Relaxed structures: Ti3TaAl2C2

Biaxial strain was applied to Ti3TaAl2C2 in the (10-10) plane. Positive strain is tensile. The atoms and the rest of the lattice relaxed, so that the only stress is the imposed one.

Ti3TaAl2C2 (P3m1), relaxed in r2SCAN (VASP):
{"group": "P3m1", "cell": {"a": 3.055, "c": 13.8}, "sites": [["Al", "1a", 0, 0, 0.6604], ["Al", "1b", "1/3", "2/3", 0.165], ["C", "1c", "2/3", "1/3", 0.4131], ["C", "1c", "2/3", "1/3", 0.9173], ["Ta", "1b", "1/3", "2/3", 0.8244], ["Ti", "1a", 0, 0, 0.0002], ["Ti", "1a", 0, 0, 0.3297], ["Ti", "1b", "1/3", "2/3", 0.4974]]}

Ti3TaAl2C2 (P3m1), relaxed in PBEsol (Quantum ESPRESSO):
{"group": "P3m1", "cell": {"a": 3.038, "c": 13.722}, "sites": [["Al", "1a", 0, 0, 0.66], ["Al", "1b", "1/3", "2/3", 0.1652], ["C", "1c", "2/3", "1/3", 0.4131], ["C", "1c", "2/3", "1/3", 0.9174], ["Ta", "1b", "1/3", "2/3", 0.8249], ["Ti", "1a", 0, 0, 0.3302], ["Ti", "1a", 0, 0, 0], ["Ti", "1b", "1/3", "2/3", 0.4968]]}

Ti3TaAl2C2 (P3m1), -0.75% biaxial strain in the (10-10) plane, relaxed in r2SCAN (VASP):
{"group": "Cm", "cell": {"a": 5.311, "b": 3.033, "c": 13.696, "beta": 90.02}, "sites": [["Al", "2a", 0.0022, 0, 0.6602], ["Al", "2a", 0.3312, 0, 0.1651], ["C", "2a", 0.1665, 0.5, 0.9175], ["C", "2a", 0.1668, 0.5, 0.413], ["Ta", "2a", 0.3337, 0, 0.8241], ["Ti", "2a", 0.3337, 0, 0.4977], ["Ti", "2a", 0.4995, 0.5, 0.0008], ["Ti", "2a", 0.4998, 0.5, 0.3292]]}

Ti3TaAl2C2 (P3m1), -0.75% biaxial strain in the (10-10) plane, relaxed in PBEsol (Quantum ESPRESSO):
{"group": "Cm", "cell": {"a": 5.281, "b": 3.015, "c": 13.619, "beta": 90.01}, "sites": [["Al", "2a", 0.0024, 0, 0.6597], ["Al", "2a", 0.331, 0, 0.1652], ["C", "2a", 0.1665, 0.5, 0.9176], ["C", "2a", 0.1668, 0.5, 0.413], ["Ta", "2a", 0.3339, 0, 0.8246], ["Ti", "2a", 0.3338, 0, 0.4971], ["Ti", "2a", 0.4994, 0.5, 0.0006], ["Ti", "2a", 0.4996, 0.5, 0.3296]]}

Ti3TaAl2C2 (P3m1), +0.75% biaxial strain in the (10-10) plane, relaxed in r2SCAN (VASP):
{"group": "Cm", "cell": {"a": 5.275, "b": 3.078, "c": 13.903, "beta": 90.01}, "sites": [["Al", "2a", 0.3353, 0, 0.835], ["Al", "2a", 0.4979, 0.5, 0.3393], ["C", "2a", 0.1666, 0.5, 0.5868], ["C", "2a", 0.1669, 0.5, 0.0829], ["Ta", "2a", 0.333, 0, 0.1754], ["Ti", "2a", 0.0002, 0, 0.6697], ["Ti", "2a", 0.0004, 0, 0.0004], ["Ti", "2a", 0.333, 0, 0.5029]]}

Ti3TaAl2C2 (P3m1), +0.75% biaxial strain in the (10-10) plane, relaxed in PBEsol (Quantum ESPRESSO):
{"group": "Cm", "cell": {"a": 5.245, "b": 3.061, "c": 13.825, "beta": 90.01}, "sites": [["Al", "2a", 0.3355, 0, 0.8349], ["Al", "2a", 0.4978, 0.5, 0.3398], ["C", "2a", 0.1666, 0.5, 0.5868], ["C", "2a", 0.1668, 0.5, 0.0829], ["Ta", "2a", 0.3328, 0, 0.1748], ["Ti", "2a", 0.0003, 0, 0.6693], ["Ti", "2a", 0.0006, 0, 0.0006], ["Ti", "2a", 0.3329, 0, 0.5036]]}

Ti3TaAl2C2 (P3m1), +1.5% biaxial strain in the (10-10) plane, relaxed in r2SCAN (VASP):
{"group": "Cm", "cell": {"a": 5.258, "b": 3.101, "c": 14.006, "beta": 90.03}, "sites": [["Al", "2a", 0.004, 0, 0.661], ["Al", "2a", 0.1629, 0.5, 0.1649], ["C", "2a", 0.333, 0, 0.9168], ["C", "2a", 0.3335, 0, 0.4133], ["Ta", "2a", 0.1673, 0.5, 0.8249], ["Ti", "2a", 0.1673, 0.5, 0.4967], ["Ti", "2a", 0.4991, 0.5, 0.999], ["Ti", "2a", 0.4996, 0.5, 0.3308]]}

Ti3TaAl2C2 (P3m1), +1.5% biaxial strain in the (10-10) plane, relaxed in PBEsol (Quantum ESPRESSO):
{"group": "Cm", "cell": {"a": 5.227, "b": 3.084, "c": 13.928, "beta": 90.03}, "sites": [["Al", "2a", 0.0044, 0, 0.6605], ["Al", "2a", 0.1624, 0.5, 0.1651], ["C", "2a", 0.333, 0, 0.9169], ["C", "2a", 0.3335, 0, 0.4133], ["Ta", "2a", 0.1676, 0.5, 0.8255], ["Ti", "2a", 0.1676, 0.5, 0.4961], ["Ti", "2a", 0.4988, 0.5, 0.9988], ["Ti", "2a", 0.4994, 0.5, 0.3313]]}

Ti3TaAl2C2 (P3m1), +1.5% biaxial strain in the (10-10) plane, other dimensions held, relaxed in r2SCAN (VASP):
{"group": "Cm", "cell": {"a": 5.292, "b": 3.101, "c": 14.006, "beta": 90.0}, "sites": [["Al", "2a", 0.0027, 0, 0.661], ["Al", "2a", 0.1641, 0.5, 0.1649], ["C", "2a", 0.333, 0, 0.9167], ["C", "2a", 0.3335, 0, 0.4134], ["Ta", "2a", 0.1671, 0.5, 0.825], ["Ti", "2a", 0.167, 0.5, 0.4967], ["Ti", "2a", 0.4994, 0.5, 0.9988], ["Ti", "2a", 0.4998, 0.5, 0.331]]}

Ti3TaAl2C2 (P3m1), +1.5% biaxial strain in the (10-10) plane, other dimensions held, relaxed in PBEsol (Quantum ESPRESSO):
{"group": "Cm", "cell": {"a": 5.262, "b": 3.084, "c": 13.928, "beta": 90.0}, "sites": [["Al", "2a", 0.0029, 0, 0.6606], ["Al", "2a", 0.1639, 0.5, 0.1651], ["C", "2a", 0.3331, 0, 0.9168], ["C", "2a", 0.3335, 0, 0.4134], ["Ta", "2a", 0.1673, 0.5, 0.8256], ["Ti", "2a", 0.1672, 0.5, 0.496], ["Ti", "2a", 0.4992, 0.5, 0.9985], ["Ti", "2a", 0.4997, 0.5, 0.3315]]}
